Relaxed surfaces of MgB2O4 (C2/c)

Miller indices refer to the conventional cell with roughly a = 9.3 Å, b = 5.6 Å, c = 4.4 Å, beta = 108.5°. A slab's termination, or an adsorbate's site, needn't be the most stable one. Unless it was free, the lattice is the bulk crystal's, which may come from another functional.

A (100) slab (12 B, 6 Mg and 24 O atoms), relaxed in r2SCAN:
42
Lattice="4.4392 0 0 0 5.5968 0 0 0 26.4519" pbc="T T F"
O 2.757 2.314 7.389
O 0.537 3.283 7.389
B 4.171 2.118 7.467
B 1.951 3.479 7.467
O 0.199 0.913 7.736
O 2.419 4.684 7.736
Mg 1.907 0.857 8.765
Mg 4.127 4.74 8.765
O 1.013 2.321 10.002
O 3.233 3.275 10.002
O 3.491 0.845 10.094
O 1.272 4.751 10.094
B 4.077 2.191 10.463
B 1.858 3.406 10.463
B 3.351 0.607 11.571
B 1.132 4.99 11.571
O 1.979 0.487 12.004
O 3.933 1.963 11.955
O 1.714 3.634 11.955
O 4.199 5.11 12.004
Mg 1.11 1.854 13.226
Mg 3.329 3.743 13.226
O 0.241 0.487 14.448
O 2.46 5.11 14.448
O 2.726 1.963 14.497
O 0.506 3.634 14.497
B 3.307 0.607 14.881
B 1.088 4.99 14.881
B 2.581 2.191 15.988
B 0.362 3.406 15.988
O 3.167 0.845 16.358
O 0.948 4.751 16.358
O 1.206 2.321 16.45
O 3.426 3.275 16.45
Mg 0.312 0.857 17.687
Mg 2.532 4.74 17.687
O 2.02 0.913 18.716
O 4.24 4.684 18.716
B 2.488 2.118 18.985
B 0.268 3.479 18.985
O 3.902 2.314 19.063
O 1.682 3.283 19.063

A (110) slab (12 B, 6 Mg and 24 O atoms), relaxed in r2SCAN:
42
Lattice="4.4392 0 0 1.4393 5.2215 0 0 0 27.9992" pbc="T T F"
O 4.573 4.38 7.194
B 3.355 4.852 7.649
O 2.391 3.839 7.818
O 1.728 0.893 8.069
B 5.478 4.13 8.248
Mg 3.228 2.092 8.558
O 4.939 3.025 9.202
O 5.395 5.193 9.329
Mg 1.099 0.996 10.065
B 4.813 4.143 10.223
O 3.426 4.433 10.554
O 2.73 2.114 10.666
B 2.582 3.5 11.263
O 1.205 3.909 11.386
O 4.669 1.295 11.886
B 3.298 1.723 12.018
O 3.148 3.11 12.612
O 2.45 0.775 12.703
B 1.077 1.074 13.035
Mg 4.77 4.226 13.196
O 0.511 0.018 13.963
O 0.929 2.204 14.037
Mg 2.547 3.217 14.804
B 0.363 1.147 14.964
O 3.428 1.447 15.296
O 4.17 4.333 15.387
B 2.581 0.499 15.981
O 1.21 0.927 16.113
O 1.674 3.535 16.613
B 4.735 3.944 16.737
O 3.149 0.108 17.333
O 3.891 3.01 17.445
B 2.505 3.301 17.777
Mg 0.341 1.226 17.934
O 1.923 2.251 18.67
O 2.379 4.418 18.798
Mg 2.65 0.13 19.442
B 1.84 3.314 19.751
O 4.15 1.329 19.93
O 4.927 3.605 20.181
B 3.963 2.592 20.35
O 2.744 3.064 20.805
